Relaxed crystal structures

TiTa4W3 (R3m), relaxed in r2SCAN:
{"group": "R3m", "cell": {"a": 4.565, "c": 22.48}, "sites": [["Ti", "3a", 0, 0, 0], ["W", "3a", 0, 0, 0.1241], ["Ta", "3a", 0, 0, 0.2509], ["W", "3a", 0, 0, 0.3726], ["Ta", "3a", 0, 0, 0.4959], ["W", "3a", 0, 0, 0.621], ["Ta", "3a", 0, 0, 0.7447], ["Ta", "3a", 0, 0, 0.8733]]}

Ta5W3 (R-3m), no spin, relaxed in r2SCAN:
{"group": "R-3m", "cell": {"a": 4.582, "c": 22.541}, "sites": [["Ta", "3a", 0, 0, 0], ["Ta", "6c", 0, 0, 0.1266], ["Ta", "6c", 0, 0, 0.3767], ["W", "3b", 0, 0, 0.5], ["W", "6c", 0, 0, 0.2511]]}

Ta5W3 (Pmmm), no spin, relaxed in r2SCAN:
{"group": "Pmmm", "cell": {"a": 3.241, "b": 4.6, "c": 9.174}, "sites": [["Ta", "1a", 0, 0, 0], ["Ta", "1f", 0.5, 0.5, 0], ["Ta", "1h", 0.5, 0.5, 0.5], ["Ta", "2s", 0.5, 0, 0.2566], ["W", "1c", 0, 0, 0.5], ["W", "2r", 0, 0.5, 0.2486]]}

Ti2Mo4Si5 (Ibam), relaxed in r2SCAN:
{"group": "Ibam", "cell": {"a": 7.726, "b": 16.352, "c": 5.03}, "sites": [["Ti", "8j", 0.1155, 0.1419, 0], ["Mo", "8g", 0, 0.308, 0.25], ["Mo", "8j", 0.2497, 0.4366, 0], ["Si", "4a", 0, 0, 0.25], ["Si", "8j", 0.0824, 0.5628, 0], ["Si", "8j", 0.2053, 0.7877, 0]]}

TiNb4In (Cm), relaxed in r2SCAN:
{"group": "Cm", "cell": {"a": 10.091, "b": 4.615, "c": 5.81, "beta": 125.24}, "sites": [["In", "2a", 0, 0, 0], ["Ti", "2a", 0.3268, 0, 0.008], ["Nb", "2a", 0.6761, 0, -0.0117], ["Nb", "2a", -0.0022, 0, 0.4964], ["Nb", "2a", 0.3429, 0, 0.5208], ["Nb", "2a", 0.6595, 0, 0.4772]]}

TiNb4In (Amm2), relaxed in r2SCAN:
{"group": "Amm2", "cell": {"a": 3.431, "b": 4.732, "c": 13.544}, "sites": [["Nb", "2a", 0, 0, 0], ["Ti", "2a", 0, 0, 0.3222], ["Nb", "2a", 0, 0, 0.6811], ["Nb", "2b", 0.5, 0, 0.1628], ["Nb", "2b", 0.5, 0, 0.8392], ["In", "2b", 0.5, 0, 0.4997]]}
